Relaxed surfaces of WNi3 (I4/mmm)

Miller indices refer to the conventional cell with roughly a = 3.6 Å, c = 7.1 Å. A slab's termination, or an adsorbate's site, needn't be the most stable one. Unless it was free, the lattice is the bulk crystal's, which may come from another functional.

A (112) slab (12 Ni and 4 W atoms), relaxed in r2SCAN:
16
Lattice="4.4536 0 0 0 5.0194 0 0 0 20.9598" pbc="T T F"
Ni 0.049 2.51 7.346
Ni 2.259 1.263 7.378
Ni 2.259 3.756 7.378
W 4.45 0 7.502
W 3.09 2.51 9.319
Ni 3.037 0 9.457
Ni 0.832 1.25 9.469
Ni 0.832 3.77 9.469
Ni 3.832 1.26 11.49
Ni 1.628 2.51 11.503
Ni 3.832 3.759 11.49
W 1.574 0 11.641
W 0.214 2.51 13.458
Ni 0.162 0 13.614
Ni 2.406 1.247 13.582
Ni 2.406 3.773 13.582
